Relaxed structures: Fm-3m CeO2(110) on F-43m AlAs(110)

1 cell of CeO2(110) on 1 of AlAs(110), with [1-10] along [1-10]; the film is strained by +4.5% and +4.5% in the plane and −3.8% along its normal. The learned potential PET-MAD placed the film on the substrate, for up to three pairs of terminations. DFT then relaxed up to 6 Å on each side of the interface, with the rest of the substrate held and the rest of the film rigid, and the same atoms of each slab alone.

The interface (9 Al, 9 As, 10 Ce and 20 O atoms), relaxed in r2SCAN+rVV10:
48
Lattice="4.0073 0 0 0 5.6672 0 0 0 48" pbc="T T F"
As 2 4.08 6.65
Al 4.004 5.238 7.33
Al 2.004 2.849 8.773
As 4.007 1.425 8.886
As 2.005 4.222 10.849
Al 0.002 5.653 10.889
As 0 1.417 12.872
Al 2.004 2.834 12.872
Al 0 0 14.875
As 2.004 4.25 14.875
As 0 1.417 16.879
Al 2.004 2.834 16.879
As 2.004 4.266 18.849
Al 0 0.016 18.915
Al 2.004 2.821 20.823
As 0 1.403 20.951
As 2.004 4.25 22.767
Al 0 5.566 22.971
O 0 0.742 24.523
Ce 2.004 2.249 24.976
O 0 3.363 25.148
O 2.004 0.825 26.625
Ce 0 4.941 26.664
O 2.004 3.684 26.779
O 0 0.673 28.521
Ce 2.004 2.155 28.576
O 0 3.509 28.561
O 2.004 0.724 30.391
O 2.004 3.558 30.391
Ce 0 4.974 30.391
O 0 0.724 32.236
Ce 2.004 2.141 32.236
O 0 3.558 32.236
O 2.004 0.724 34.081
O 2.004 3.558 34.081
Ce 0 4.974 34.081
O 0 0.724 35.926
Ce 2.004 2.141 35.926
O 0 3.558 35.926
O 2.005 3.554 37.749
Ce 0.001 4.973 37.694
O 2.002 0.71 37.752
O 4.005 0.712 39.595
O 0.004 3.56 39.592
Ce 2.004 2.13 39.746
Ce 0.01 4.96 41.232
O 1.996 0.578 41.359
O 2.008 3.645 41.361

The strained slab of Fm-3m CeO2(110) alone (10 Ce and 20 O atoms), relaxed in r2SCAN+rVV10:
30
Lattice="4.0073 0 0 0 5.6672 0 0 0 30.24" pbc="T T F"
O 3.969 0.789 6.884
O 3.965 3.425 6.881
Ce 2.145 2.112 7.018
Ce 4.004 4.946 8.557
O 2.014 0.706 8.672
O 2.012 3.522 8.671
O 0.003 0.695 10.523
O 0.002 3.525 10.523
Ce 1.997 2.116 10.57
O 2.004 0.7 12.359
O 2.004 3.533 12.359
Ce 0 4.95 12.359
O 0 0.7 14.204
Ce 2.004 2.116 14.204
O 0 3.533 14.204
O 2.004 0.7 16.049
O 2.004 3.533 16.049
Ce 0 4.95 16.049
O 0 0.7 17.894
Ce 2.004 2.116 17.894
O 0 3.533 17.894
O 2.002 0.685 19.719
O 2.005 3.53 19.716
Ce 0.001 4.948 19.662
O 4.005 0.688 21.563
O 0.004 3.536 21.56
Ce 2.004 2.106 21.714
Ce 0.01 4.936 23.2
O 1.996 0.554 23.327
O 2.008 3.62 23.328
